Relaxed point defects in BeAlPTe (R3m)

Each is one defect in a periodic cell, named by the atoms that it adds and removes. Nearby atoms may have rearranged, and its site needn't be the most stable one. Unless it was free, the lattice is the bulk crystal's, which may come from another functional.

Si in place of one P atom (Al12Be12P11SiTe12, atomic moments summing to 0.5 μB), loosely relaxed in r2SCAN:
48
Lattice="-7.8701 2.2719 -6.4331 -1.9675 -7.9516 -6.4331 -9.8376 1.136 6.4331" pbc="T T T"
Si -9.835 -5.677 -10.682
Al -9.828 -3.344 -10.053
Te -9.837 -3.41 -7.354
Te -3.946 -6.811 -7.326
Te -13.763 -3.407 -7.341
Te -5.908 -3.413 -7.343
Te -7.87 -0.008 -7.325
Be -11.793 -4.549 -6.458
Be -15.717 -4.551 -6.442
Be -7.879 -4.546 -6.449
Be -9.851 -1.152 -6.44
P -11.793 -4.555 -4.294
P -15.691 -4.542 -4.296
P -7.859 -4.537 -4.29
P -3.948 -4.518 -4.297
P -9.859 -1.175 -4.296
P -5.888 -1.158 -4.299
P -13.775 -1.136 -4.299
Al -13.749 -5.684 -3.592
Al -9.82 -5.669 -3.591
Al -5.892 -5.679 -3.585
Al -15.737 -2.269 -3.589
Al -11.817 -2.287 -3.589
Al -7.864 -2.262 -3.583
Al -3.936 -2.271 -3.587
Al -13.794 1.134 -3.591
Al -9.896 1.103 -3.632
Al -5.843 1.114 -3.62
Te -9.826 -5.675 -0.885
Te -11.806 -2.27 -0.911
Te -7.869 -2.266 -0.905
Te -3.934 -2.273 -0.908
Te -13.773 1.137 -0.913
Te -9.834 1.138 -0.921
Te -5.904 1.143 -0.919
Be -13.772 -3.393 -0.008
Be -9.835 -3.387 -0.009
Be -5.902 -3.406 -0.015
Be -15.726 -0.007 -0.01
Be -11.801 0.005 -0.022
Be -7.868 0.014 -0.027
Be -3.957 -0.005 -0.009
P -9.812 -3.365 2.137
P -11.802 0.002 2.136
P -7.875 0.018 2.136
P -3.981 0.001 2.137
Al -9.829 -1.113 2.842
Be -9.843 1.134 6.289

Si in place of one P atom (Al25Be25P24SiTe25, charge -1), relaxed in r2SCAN:
100
Lattice="-9.8376 -5.6798 6.4331 0 11.3595 6.4331 -9.8376 5.6798 -6.4331" pbc="T T T"
Si -9.837 5.679 -4.34
Al -11.803 4.548 -3.587
Al -7.872 4.548 -3.582
Al -9.837 7.947 -3.582
Te -17.698 1.14 -0.915
Te -13.769 1.138 -0.898
Te -9.839 1.143 -0.899
Te -5.903 1.136 -0.899
Te -1.981 1.14 -0.921
Te -15.736 4.544 -0.897
Te -11.819 4.535 -0.883
Te -7.855 4.535 -0.876
Te -3.934 4.542 -0.898
Te -13.767 7.946 -0.899
Te -5.905 7.949 -0.894
Te -9.839 7.968 -0.877
Te -11.804 11.358 -0.898
Te -7.87 11.359 -0.898
Te -9.84 14.751 -0.921
Be -15.737 0.004 0.002
Be -11.801 0.007 -0.003
Be -7.874 0.007 -0.006
Be -3.937 0.003 0.003
Be -17.703 3.408 0.002
Be -13.767 3.411 0.013
Be -9.838 3.42 -0.002
Be -5.904 3.409 0.011
Be -1.971 3.405 0.003
Be -15.732 6.816 -0.002
Be -11.795 6.81 -0.001
Be -7.879 6.811 -0.003
Be -3.94 6.814 -0.003
Be -13.768 10.217 -0.005
Be -9.837 10.221 0.012
Be -5.906 10.22 -0.004
Be -11.804 13.628 0.003
Be -7.874 13.63 0.002
P -11.795 -0.001 2.149
P -7.879 -0.001 2.145
P -15.737 6.824 2.149
P -3.939 6.823 2.148
P -13.778 10.216 2.146
P -5.898 10.217 2.148
P -15.715 -0.006 2.15
P -3.961 -0.006 2.151
P -17.701 3.43 2.151
P -13.781 3.403 2.163
P -9.837 3.409 2.151
P -5.896 3.404 2.161
P -1.974 3.43 2.152
P -11.803 6.816 2.152
P -7.869 6.817 2.151
P -9.838 10.233 2.162
P -11.823 13.614 2.151
P -7.853 13.615 2.151
Al -13.772 12.488 2.849
Al -13.768 -1.13 2.851
Al -9.837 -1.141 2.856
Al -5.91 -1.131 2.85
Al -15.756 2.263 2.855
Al -11.806 2.273 2.855
Al -7.869 2.272 2.856
Al -3.921 2.264 2.851
Al -17.7 5.68 2.851
Al -13.773 5.679 2.856
Al -9.836 5.681 2.857
Al -5.902 5.678 2.857
Al -1.976 5.679 2.851
Al -15.744 9.09 2.856
Al -11.804 9.09 2.856
Al -7.872 9.09 2.857
Al -3.934 9.088 2.855
Al -9.838 12.514 2.851
Al -5.907 12.489 2.85
Te -9.838 -1.142 5.534
Te -11.807 2.268 5.535
Te -7.867 2.267 5.536
Te -13.776 5.679 5.535
Te -9.838 5.679 5.536
Te -5.899 5.678 5.536
Te -15.744 9.088 5.534
Te -11.808 9.091 5.536
Te -7.869 9.09 5.536
Te -3.93 9.09 5.532
Be -9.838 1.127 6.421
Be -11.808 4.542 6.426
Be -7.868 4.541 6.425
Be -13.779 7.955 6.421
Be -9.839 7.954 6.425
Be -5.895 7.956 6.418
P -9.839 1.128 8.567
P -11.805 4.543 8.575
P -7.873 4.545 8.574
P -9.838 7.948 8.574
P -13.779 7.954 8.568
P -5.899 7.954 8.564
Al -9.839 3.393 9.286
Al -11.818 6.822 9.287
Al -7.859 6.822 9.291
Be -9.84 5.678 12.779

Si in place of one P atom (Al25Be25P24SiTe25, charge +1, atomic moments summing to 1 μB), loosely relaxed in r2SCAN:
100
Lattice="-9.8376 -5.6798 6.4331 0 11.3595 6.4331 -9.8376 5.6798 -6.4331" pbc="T T T"
Si -9.831 5.711 -4.232
Al -11.875 4.466 -3.58
Al -7.8 4.461 -3.58
Al -9.842 8.062 -3.6
Te -13.766 1.133 -0.9
Te -9.835 1.135 -0.9
Te -5.908 1.136 -0.903
Te -17.684 1.155 -0.883
Te -1.982 1.155 -0.88
Te -11.804 4.543 -0.895
Te -7.868 4.541 -0.896
Te -15.734 4.556 -0.901
Te -3.944 4.556 -0.897
Te -13.771 7.958 -0.897
Te -9.836 7.964 -0.902
Te -5.907 7.952 -0.896
Te -11.809 11.355 -0.9
Te -7.865 11.354 -0.893
Te -9.836 14.749 -0.877
Be -13.786 3.39 0.01
Be -9.835 3.394 0.005
Be -5.894 3.391 0.013
Be -11.804 6.823 -0.007
Be -7.874 6.818 -0.009
Be -3.938 6.826 0.004
Be -9.84 10.234 0
P -15.716 0.005 2.148
P -11.8 0.006 2.147
P -7.874 0.008 2.149
P -3.954 0.01 2.143
P -17.681 3.463 2.149
P -1.997 3.466 2.147
P -15.731 6.828 2.15
P -11.803 6.81 2.143
P -7.875 6.812 2.142
P -9.837 10.208 2.15
P -5.898 10.207 2.147
P -11.821 13.582 2.143
P -7.848 13.575 2.145
P -13.769 3.411 2.154
P -9.84 3.412 2.153
P -5.907 3.413 2.158
P -3.947 6.829 2.151
P -13.776 10.209 2.15
Al -13.757 -1.145 2.863
Al -9.837 -1.136 2.863
Al -5.916 -1.142 2.859
Al -15.745 2.279 2.866
Al -11.804 2.275 2.868
Al -7.874 2.278 2.867
Al -3.933 2.283 2.868
Al -17.694 5.715 2.868
Al -13.772 5.685 2.863
Al -9.839 5.684 2.864
Al -5.908 5.687 2.864
Al -1.982 5.719 2.863
Al -15.736 9.087 2.862
Al -11.806 9.079 2.857
Al -7.869 9.08 2.857
Al -3.938 9.087 2.861
Al -13.786 12.465 2.855
Al -9.837 12.473 2.858
Al -5.883 12.462 2.853
Te -9.835 -1.121 5.54
Te -11.805 2.276 5.544
Te -7.867 2.276 5.543
Te -13.769 5.679 5.54
Te -9.838 5.679 5.544
Te -5.902 5.68 5.542
Te -15.733 9.085 5.54
Te -11.802 9.085 5.536
Te -7.868 9.087 5.537
Te -3.937 9.085 5.539
Be -7.868 -2.251 6.443
Be -11.808 -2.248 6.439
Be -5.899 1.146 6.436
Be -9.837 1.15 6.44
Be -15.734 4.543 6.431
Be -11.804 4.548 6.438
Be -7.869 4.55 6.434
Be -3.937 4.547 6.435
Be -17.688 7.935 6.432
Be -13.764 7.946 6.429
Be -5.906 7.949 6.43
Be -1.985 7.936 6.431
Be -9.835 7.952 6.429
Be -15.725 11.339 6.44
Be -11.799 11.347 6.433
Be -7.871 11.348 6.435
Be -3.949 11.342 6.434
P -9.836 1.147 8.59
P -11.805 4.545 8.592
P -7.865 4.545 8.588
P -13.769 7.948 8.581
P -9.835 7.957 8.583
P -5.899 7.951 8.582
Al -9.835 3.416 9.281
Al -11.8 6.816 9.274
Al -7.87 6.816 9.269
Be -9.834 5.676 12.708
